Relaxed crystal structures

HfZrFe4Si2 (P4/mmm), relaxed in r2SCAN:
{"group": "P4/mmm", "cell": {"a": 4.152, "c": 5.873}, "sites": [["Hf", "1a", 0, 0, 0], ["Zr", "1d", 0.5, 0.5, 0.5], ["Si", "1b", 0, 0, 0.5], ["Si", "1c", 0.5, 0.5, 0], ["Fe", "4i", 0, 0.5, 0.2488]]}

HfZrFe4Si2 (P4/mmm), relaxed in PBEsol:
{"group": "P4/mmm", "cell": {"a": 4.135, "c": 5.849}, "sites": [["Hf", "1a", 0, 0, 0], ["Zr", "1d", 0.5, 0.5, 0.5], ["Si", "1b", 0, 0, 0.5], ["Si", "1c", 0.5, 0.5, 0], ["Fe", "4i", 0, 0.5, 0.2491]]}

HfZrOs2Ir2Al2 (P-4m2), relaxed in r2SCAN:
{"group": "P-4m2", "cell": {"a": 4.443, "c": 6.285}, "sites": [["Hf", "1a", 0, 0, 0], ["Zr", "1c", 0.5, 0.5, 0.5], ["Al", "1b", 0.5, 0.5, 0], ["Al", "1d", 0, 0, 0.5], ["Os", "2g", 0, 0.5, 0.2486], ["Ir", "2g", 0, 0.5, 0.7516]]}

Hf2ZrTi2Os5Ir5Al5 (C2), relaxed in r2SCAN:
{"group": "I2", "cell": {"a": 9.81, "b": 6.199, "c": 9.796, "beta": 90.07}, "sites": [["Zr", "2a", 0, 0, 0], ["Hf", "4c", 0.4013, 0, 0.1998], ["Ti", "4c", 0.8008, 0, 0.3991], ["Al", "2a", 0, 0.4998, 0], ["Al", "4c", 0.4017, 0.4999, 0.2009], ["Al", "4c", 0.8015, 0.5002, 0.4], ["Os", "2b", 0, 0.2404, 0.5], ["Os", "4c", 0.2031, 0.2558, 0.0962], ["Os", "4c", 0.6061, 0.2494, 0.298], ["Ir", "2b", 0, 0.7579, 0.5], ["Ir", "4c", 0.2029, 0.745, 0.0968], ["Ir", "4c", 0.6052, 0.7508, 0.2981]]}

Hf2ZrN4 (I-42d), relaxed in r2SCAN:
{"group": "I-42d", "cell": {"a": 6.73, "c": 6.733}, "sites": [["Zr", "4a", 0, 0, 0], ["Hf", "8d", 0.3758, 0.25, 0.125], ["N", "16e", 0.0652, 0.3157, 0.9384]]}

Hf2ZrTa2Fe2Os5Ir3Al5 (C2), relaxed in r2SCAN:
{"group": "I2", "cell": {"a": 9.798, "b": 6.193, "c": 9.787, "beta": 90.03}, "sites": [["Zr", "2a", 0, 0.012, 0], ["Hf", "4c", 0.4043, -0.0063, 0.2022], ["Ta", "4c", 0.7985, 0.0001, 0.3929], ["Al", "2a", 0, 0.4947, 0], ["Al", "4c", 0.402, 0.5027, 0.2027], ["Al", "4c", 0.8, 0.5, 0.3975], ["Os", "2b", 0, 0.2395, 0.5], ["Os", "4c", 0.205, 0.2546, 0.096], ["Os", "4c", 0.6042, 0.2503, 0.2996], ["Ir", "2b", 0, 0.7541, 0.5], ["Ir", "4c", 0.2017, 0.7468, 0.0977], ["Fe", "4c", 0.6054, 0.7508, 0.2984]]}

Hf2ZrTa2FeOs6Ir3Al5 (P1), relaxed in r2SCAN:
{"group": "P1", "cell": {"a": 9.837, "b": 6.218, "c": 7.615, "alpha": 65.88, "beta": 49.79, "gamma": 89.99}, "sites": [["Zr", "1a", 0.0047, 0.0106, -0.0067], ["Hf", "1a", 0.202, 0.7918, 0.4037], ["Hf", "1a", 0.7991, 0.1991, 0.5988], ["Ta", "1a", 0.4011, 0.6002, 0.7906], ["Ta", "1a", 0.5928, 0.3988, 0.2111], ["Al", "1a", 0.0018, 0.4962, -0.0022], ["Al", "1a", 0.1995, 0.3007, 0.404], ["Al", "1a", 0.801, 0.704, 0.5956], ["Al", "1a", 0.4012, 0.1036, 0.7962], ["Al", "1a", 0.5972, 0.8964, 0.2031], ["Os", "1a", 0.4987, 0.7409, -0.0001], ["Os", "1a", 0.107, 0.1557, 0.1946], ["Os", "1a", 0.8925, 0.3527, 0.807], ["Os", "1a", 0.3051, 0.9506, 0.5962], ["Os", "1a", 0.6952, 0.5501, 0.4005], ["Os", "1a", 0.6946, 0.0494, 0.4023], ["Ir", "1a", 0.4992, 0.2546, 0.0004], ["Ir", "1a", 0.1045, 0.6491, 0.1946], ["Ir", "1a", 0.8961, 0.8443, 0.8039], ["Fe", "1a", 0.3072, 0.4531, 0.5955]]}

Hf2ZrTi2Os5Ir5Al5 (I-4m2), relaxed in r2SCAN:
{"group": "I-4m2", "cell": {"a": 4.38, "c": 31.059}, "sites": [["Zr", "2a", 0, 0, 0], ["Hf", "4e", 0, 0, 0.1992], ["Ti", "4e", 0, 0, 0.4002], ["Al", "2b", 0, 0, 0.5], ["Al", "4e", 0, 0, 0.0999], ["Al", "4e", 0, 0, 0.3012], ["Os", "2c", 0, 0.5, 0.25], ["Os", "4f", 0, 0.5, 0.052], ["Os", "4f", 0, 0.5, 0.6477], ["Ir", "2d", 0, 0.5, 0.75], ["Ir", "4f", 0, 0.5, 0.148], ["Ir", "4f", 0, 0.5, 0.5517]]}

Hf2ZrTi2Os5Ir5Al5 (P4mm), relaxed in r2SCAN:
{"group": "P4mm", "cell": {"a": 3.081, "c": 31.289}, "sites": [["Os", "1b", 0.5, 0.5, 0], ["Al", "1a", 0, 0, 0.0464], ["Ir", "1b", 0.5, 0.5, 0.0951], ["Al", "1a", 0, 0, 0.141], ["Ir", "1b", 0.5, 0.5, 0.1889], ["Al", "1a", 0, 0, 0.2356], ["Ir", "1b", 0.5, 0.5, 0.2825], ["Al", "1a", 0, 0, 0.3303], ["Ir", "1b", 0.5, 0.5, 0.3761], ["Al", "1a", 0, 0, 0.4256], ["Ir", "1b", 0.5, 0.5, 0.4708], ["Zr", "1a", 0, 0, 0.5322], ["Os", "1b", 0.5, 0.5, 0.5883], ["Hf", "1a", 0, 0, 0.6423], ["Os", "1b", 0.5, 0.5, 0.697], ["Hf", "1a", 0, 0, 0.7505], ["Os", "1b", 0.5, 0.5, 0.8051], ["Ti", "1a", 0, 0, 0.854], ["Os", "1b", 0.5, 0.5, 0.9026], ["Ti", "1a", 0, 0, 0.9529]]}
